Relaxed crystal structures

Zr3B2CS2 (P3m1), relaxed in r2SCAN:
{"group": "P3m1", "cell": {"a": 3.359, "c": 12.651}, "sites": [["S", "1b", "1/3", "2/3", 0], ["Zr", "1a", 0, 0, 0.1252], ["B", "1b", "1/3", "2/3", 0.2703], ["B", "1c", "2/3", "1/3", 0.2582], ["Zr", "1a", 0, 0, 0.4059], ["C", "1c", "2/3", "1/3", 0.5101], ["Zr", "1b", "1/3", "2/3", 0.6169], ["S", "1a", 0, 0, 0.7433]]}

Zr2CS2 (P-3m1), relaxed in r2SCAN:
{"group": "P-3m1", "cell": {"a": 3.492, "c": 9.072}, "sites": [["C", "1a", 0, 0, 0], ["Zr", "2d", "1/3", "2/3", 0.1482], ["S", "2d", "1/3", "2/3", 0.6832]]}

Zr8Al4C7S5 (P3m1), relaxed in r2SCAN:
{"group": "P3m1", "cell": {"a": 3.413, "c": 35.644}, "sites": [["Al", "1b", "1/3", "2/3", 0.0258], ["C", "1c", "2/3", "1/3", 0.0346], ["Al", "1c", "2/3", "1/3", 0.0884], ["C", "1b", "1/3", "2/3", 0.1136], ["Zr", "1a", 0, 0, 0.1507], ["S", "1c", "2/3", "1/3", 0.2008], ["Zr", "1a", 0, 0, 0.2531], ["C", "1b", "1/3", "2/3", 0.2872], ["Zr", "1c", "2/3", "1/3", 0.3214], ["S", "1a", 0, 0, 0.373], ["Zr", "1c", "2/3", "1/3", 0.4242], ["C", "1b", "1/3", "2/3", 0.4579], ["Zr", "1a", 0, 0, 0.497], ["S", "1c", "2/3", "1/3", 0.541], ["S", "1a", 0, 0, 0.6306], ["Zr", "1b", "1/3", "2/3", 0.6746], ["C", "1c", "2/3", "1/3", 0.7138], ["Zr", "1a", 0, 0, 0.7474], ["S", "1b", "1/3", "2/3", 0.7993], ["Zr", "1a", 0, 0, 0.8499], ["C", "1c", "2/3", "1/3", 0.8866], ["Al", "1b", "1/3", "2/3", 0.912], ["C", "1b", "1/3", "2/3", 0.9658], ["Al", "1c", "2/3", "1/3", 0.9746]]}

Zr15C13O4 (P-3m1), relaxed in r2SCAN:
{"group": "P-3m1", "cell": {"a": 3.324, "c": 43.914}, "sites": [["Zr", "1a", 0, 0, 0], ["C", "2d", "1/3", "2/3", 0.031], ["Zr", "2d", "2/3", "1/3", 0.062], ["C", "2c", 0, 0, 0.0932], ["Zr", "2d", "1/3", "2/3", 0.1241], ["C", "2d", "2/3", "1/3", 0.1553], ["Zr", "2c", 0, 0, 0.187], ["O", "2d", "1/3", "2/3", 0.2077], ["O", "2d", "2/3", "1/3", 0.2617], ["Zr", "2d", "1/3", "2/3", 0.2817], ["C", "2c", 0, 0, 0.3138], ["Zr", "2d", "2/3", "1/3", 0.3448], ["C", "2d", "1/3", "2/3", 0.3758], ["Zr", "2c", 0, 0, 0.407], ["C", "2d", "2/3", "1/3", 0.4379], ["Zr", "2d", "1/3", "2/3", 0.469], ["C", "1b", 0, 0, 0.5]]}

Zr4C3S (P63/mmc), relaxed in r2SCAN:
{"group": "P6_3/mmc", "cell": {"a": 3.393, "c": 22.994}, "sites": [["C", "2a", 0, 0, 0], ["Zr", "4f", "1/3", "2/3", 0.0562], ["C", "4f", "2/3", "1/3", 0.1197], ["Zr", "4e", 0, 0, 0.1689], ["S", "2c", "1/3", "2/3", 0.25]]}

Zr16Al4C13S7 (P3m1), relaxed in r2SCAN:
{"group": "P3m1", "cell": {"a": 3.401, "c": 58.647}, "sites": [["Al", "1b", "1/3", "2/3", 0.0157], ["C", "1c", "2/3", "1/3", 0.0209], ["Al", "1c", "2/3", "1/3", 0.054], ["C", "1b", "1/3", "2/3", 0.0689], ["Zr", "1a", 0, 0, 0.0929], ["C", "1c", "2/3", "1/3", 0.1155], ["Zr", "1b", "1/3", "2/3", 0.1382], ["C", "1a", 0, 0, 0.1626], ["Zr", "1c", "2/3", "1/3", 0.1824], ["S", "1b", "1/3", "2/3", 0.2138], ["Zr", "1c", "2/3", "1/3", 0.2452], ["C", "1a", 0, 0, 0.2661], ["Zr", "1b", "1/3", "2/3", 0.287], ["S", "1c", "2/3", "1/3", 0.3184], ["Zr", "1b", "1/3", "2/3", 0.3496], ["C", "1a", 0, 0, 0.3706], ["Zr", "1c", "2/3", "1/3", 0.3916], ["S", "1b", "1/3", "2/3", 0.4229], ["Zr", "1c", "2/3", "1/3", 0.4541], ["C", "1a", 0, 0, 0.4751], ["Zr", "1b", "1/3", "2/3", 0.4961], ["S", "1c", "2/3", "1/3", 0.5273], ["Zr", "1b", "1/3", "2/3", 0.5587], ["C", "1a", 0, 0, 0.5796], ["Zr", "1c", "2/3", "1/3", 0.6005], ["S", "1b", "1/3", "2/3", 0.6319], ["Zr", "1c", "2/3", "1/3", 0.6633], ["C", "1a", 0, 0, 0.6831], ["Zr", "1b", "1/3", "2/3", 0.7077], ["C", "1c", "2/3", "1/3", 0.7302], ["Zr", "1a", 0, 0, 0.7531], ["S", "1b", "1/3", "2/3", 0.78], ["S", "1a", 0, 0, 0.8341], ["Zr", "1c", "2/3", "1/3", 0.861], ["C", "1b", "1/3", "2/3", 0.884], ["Zr", "1a", 0, 0, 0.9071], ["C", "1c", "2/3", "1/3", 0.9305], ["Al", "1b", "1/3", "2/3", 0.946], ["C", "1b", "1/3", "2/3", 0.9789], ["Al", "1c", "2/3", "1/3", 0.9845]]}

Zr3Al8C8S2 (P-3m1), relaxed in r2SCAN:
{"group": "P-3m1", "cell": {"a": 3.391, "c": 28.433}, "sites": [["Zr", "1a", 0, 0, 0], ["C", "2d", "1/3", "2/3", 0.0478], ["Zr", "2d", "2/3", "1/3", 0.0947], ["C", "2c", 0, 0, 0.1438], ["Al", "2d", "1/3", "2/3", 0.175], ["C", "2d", "1/3", "2/3", 0.2431], ["Al", "2c", 0, 0, 0.2539], ["Al", "2d", "1/3", "2/3", 0.3178], ["C", "2c", 0, 0, 0.3301], ["Al", "2c", 0, 0, 0.3977], ["S", "2d", "1/3", "2/3", 0.4373]]}

Hf6Zr10Al4C13S7 (P3m1), relaxed in r2SCAN:
{"group": "P3m1", "cell": {"a": 3.382, "c": 58.522}, "sites": [["Al", "1b", "1/3", "2/3", 0.0157], ["C", "1c", "2/3", "1/3", 0.0209], ["Al", "1c", "2/3", "1/3", 0.0541], ["C", "1b", "1/3", "2/3", 0.0693], ["Hf", "1a", 0, 0, 0.0929], ["C", "1c", "2/3", "1/3", 0.1151], ["Hf", "1b", "1/3", "2/3", 0.1375], ["C", "1a", 0, 0, 0.161], ["Zr", "1c", "2/3", "1/3", 0.1814], ["S", "1b", "1/3", "2/3", 0.2128], ["Zr", "1c", "2/3", "1/3", 0.2444], ["C", "1a", 0, 0, 0.2655], ["Zr", "1b", "1/3", "2/3", 0.2865], ["S", "1c", "2/3", "1/3", 0.318], ["Zr", "1b", "1/3", "2/3", 0.3494], ["C", "1a", 0, 0, 0.3705], ["Zr", "1c", "2/3", "1/3", 0.3917], ["S", "1b", "1/3", "2/3", 0.4231], ["Zr", "1c", "2/3", "1/3", 0.4545], ["C", "1a", 0, 0, 0.4756], ["Zr", "1b", "1/3", "2/3", 0.4968], ["S", "1c", "2/3", "1/3", 0.5281], ["Zr", "1b", "1/3", "2/3", 0.5596], ["C", "1a", 0, 0, 0.5807], ["Zr", "1c", "2/3", "1/3", 0.6017], ["S", "1b", "1/3", "2/3", 0.6333], ["Zr", "1c", "2/3", "1/3", 0.6647], ["C", "1a", 0, 0, 0.6851], ["Hf", "1b", "1/3", "2/3", 0.7088], ["C", "1c", "2/3", "1/3", 0.7311], ["Hf", "1a", 0, 0, 0.7535], ["S", "1b", "1/3", "2/3", 0.7801], ["S", "1a", 0, 0, 0.8351], ["Hf", "1c", "2/3", "1/3", 0.8616], ["C", "1b", "1/3", "2/3", 0.8842], ["Hf", "1a", 0, 0, 0.907], ["C", "1c", "2/3", "1/3", 0.93], ["Al", "1b", "1/3", "2/3", 0.9458], ["C", "1b", "1/3", "2/3", 0.9787], ["Al", "1c", "2/3", "1/3", 0.9845]]}

Zr16ZnAl3C13S7 (P3m1), no spin, relaxed in r2SCAN:
{"group": "P3m1", "cell": {"a": 3.418, "c": 58.838}, "sites": [["S", "1b", "1/3", "2/3", 0], ["Al", "1c", "2/3", "1/3", 0.0189], ["C", "1c", "2/3", "1/3", 0.052], ["Zn", "1b", "1/3", "2/3", 0.0542], ["Al", "1c", "2/3", "1/3", 0.0861], ["C", "1b", "1/3", "2/3", 0.0994], ["Zr", "1a", 0, 0, 0.1247], ["C", "1c", "2/3", "1/3", 0.1462], ["Zr", "1b", "1/3", "2/3", 0.1692], ["C", "1a", 0, 0, 0.1932], ["Zr", "1c", "2/3", "1/3", 0.2129], ["S", "1b", "1/3", "2/3", 0.2442], ["Zr", "1c", "2/3", "1/3", 0.2754], ["C", "1a", 0, 0, 0.2961], ["Zr", "1b", "1/3", "2/3", 0.3169], ["S", "1c", "2/3", "1/3", 0.3481], ["Zr", "1b", "1/3", "2/3", 0.3791], ["C", "1a", 0, 0, 0.4], ["Zr", "1c", "2/3", "1/3", 0.4209], ["S", "1b", "1/3", "2/3", 0.4519], ["Zr", "1c", "2/3", "1/3", 0.483], ["C", "1a", 0, 0, 0.5038], ["Zr", "1b", "1/3", "2/3", 0.5246], ["S", "1c", "2/3", "1/3", 0.5557], ["Zr", "1b", "1/3", "2/3", 0.5872], ["C", "1a", 0, 0, 0.6065], ["Zr", "1c", "2/3", "1/3", 0.6303], ["C", "1b", "1/3", "2/3", 0.6539], ["Zr", "1a", 0, 0, 0.6732], ["S", "1c", "2/3", "1/3", 0.7048], ["Zr", "1a", 0, 0, 0.7363], ["C", "1b", "1/3", "2/3", 0.755], ["Zr", "1c", "2/3", "1/3", 0.781], ["C", "1a", 0, 0, 0.801], ["Zr", "1b", "1/3", "2/3", 0.8262], ["C", "1c", "2/3", "1/3", 0.8458], ["Zr", "1a", 0, 0, 0.8726], ["C", "1b", "1/3", "2/3", 0.8891], ["Al", "1b", "1/3", "2/3", 0.9217], ["S", "1c", "2/3", "1/3", 0.9406]]}
